Relaxed crystal structures

GaVO4 (P2/c), relaxed in HSE06:
{"group": "P2/c", "cell": {"a": 4.435, "b": 5.467, "c": 4.735, "beta": 90.53}, "sites": [["Ga", "2e", 0, 0.1816, 0.25], ["V", "2f", 0.5, 0.6814, 0.25], ["O", "4g", 0.2405, 0.1235, 0.595], ["O", "4g", 0.2794, 0.3887, 0.0644]]}
